Relaxed surfaces of BiI3 (P-31m)

Miller indices refer to the conventional cell with roughly a = 7.7 Å, c = 7.2 Å. A slab's termination, or an adsorbate's site, needn't be the most stable one. Unless it was free, the lattice is the bulk crystal's, which may come from another functional.

A (0001) slab (4 Bi and 12 I atoms), relaxed in r2SCAN+rVV10:
16
Lattice="7.532 0 0 -3.766 6.5229 0 0 0 25.0623" pbc="T T F"
I 4.981 0 7.191
I 1.276 2.209 7.191
I -2.49 4.314 7.191
Bi 3.766 2.174 9.012
Bi 0 4.349 9.012
I 2.515 0 10.815
I -1.258 2.178 10.815
I 2.508 4.344 10.815
I 5.017 0 14.247
I 1.258 2.178 14.247
I -2.508 4.344 14.247
Bi 3.766 2.174 16.05
Bi 0 4.349 16.05
I 2.551 0 17.871
I -1.276 2.209 17.871
I 2.49 4.314 17.871

A (10-11) slab (6 Bi and 18 I atoms), relaxed in r2SCAN+rVV10:
24
Lattice="7.532 0 0 3.766 9.5688 0 0 0 28.0485" pbc="T T F"
I 5.037 1.568 7.225
I 6.268 5.754 8.038
Bi 7.352 3.182 8.601
I 1.257 0.137 8.734
I 2.507 4.267 9.615
Bi 3.635 1.375 9.945
I 8.789 8.241 10.416
I 6.284 2.798 11.267
I 5.022 6.763 12.004
I 2.511 1.312 12.837
Bi 7.524 8.076 13.23
I 8.802 5.283 13.576
I 10.028 9.408 14.473
Bi 3.774 6.615 14.819
I 5.021 3.81 15.211
I 6.276 7.928 16.045
I 1.248 2.325 16.781
I 10.041 6.45 17.633
Bi 3.897 3.747 18.104
I 5.025 0.855 18.433
I 6.275 4.985 19.314
Bi 7.712 1.94 19.448
I 5.03 8.937 20.011
I 2.495 3.555 20.824

A (0001) slab (6 Bi and 18 I atoms), relaxed in r2SCAN+rVV10 with the first 8 atoms held:
24
Lattice="7.532 0 0 -3.766 6.5229 0 0 0 32.0633" pbc="T T F"
I 5.02 0 14.231
I 1.256 2.176 14.231
I -2.51 4.347 14.231
Bi 3.766 2.174 16.032
Bi 0 4.349 16.032
I 2.512 0 17.832
I -1.256 2.176 17.832
I 2.51 4.347 17.832
I 4.981 0 7.191
I 1.276 2.209 7.191
I -2.49 4.314 7.191
Bi 3.766 2.174 9.012
Bi 0 4.349 9.012
I 2.515 0 10.815
I -1.258 2.178 10.815
I 2.508 4.344 10.815
I 5.017 0 21.248
I 1.258 2.178 21.248
I -2.508 4.344 21.248
Bi 3.766 2.174 23.051
Bi 0 4.349 23.051
I 2.551 0 24.872
I -1.276 2.209 24.872
I 2.49 4.314 24.872
